Relaxed crystal structures

SiB2O5 (C2), relaxed in PBE:
{"group": "C2", "cell": {"a": 9.462, "b": 10.471, "c": 8.647, "beta": 118.45}, "sites": [["Si", "2a", 0, 0, 0], ["Si", "2b", 0, 0.2367, 0.5], ["B", "4c", 0.8764, 0.074, 0.6661], ["B", "4c", 0.7334, 0.9063, 0.7345], ["O", "4c", 0.9938, 0.0874, 0.8394], ["O", "4c", 0.8377, 0.9111, 0.9129], ["O", "4c", 0.7524, -0.0136, 0.6177], ["O", "4c", 0.8781, 0.1462, 0.536], ["O", "4c", 0.6103, 0.8208, 0.6746]]}

SiB2O5 (C2), relaxed in PBE:
{"group": "C2", "cell": {"a": 11.302, "b": 9.142, "c": 8.163, "beta": 115.32}, "sites": [["Si", "4c", 0.8943, 0.2654, 0.5791], ["B", "4c", 0.9338, 0.0618, 0.8305], ["B", "4c", 0.7673, 0.0117, 0.5233], ["O", "4c", 0.967, 0.1955, 0.7842], ["O", "4c", 0.7894, 0.1408, 0.4539], ["O", "4c", 0.8356, 0.9758, 0.7048], ["O", "4c", 0.6764, 0.9169, 0.4078], ["O", "2a", 0, 0.0046, 0], ["O", "2b", 0, 0.3025, 0.5]]}
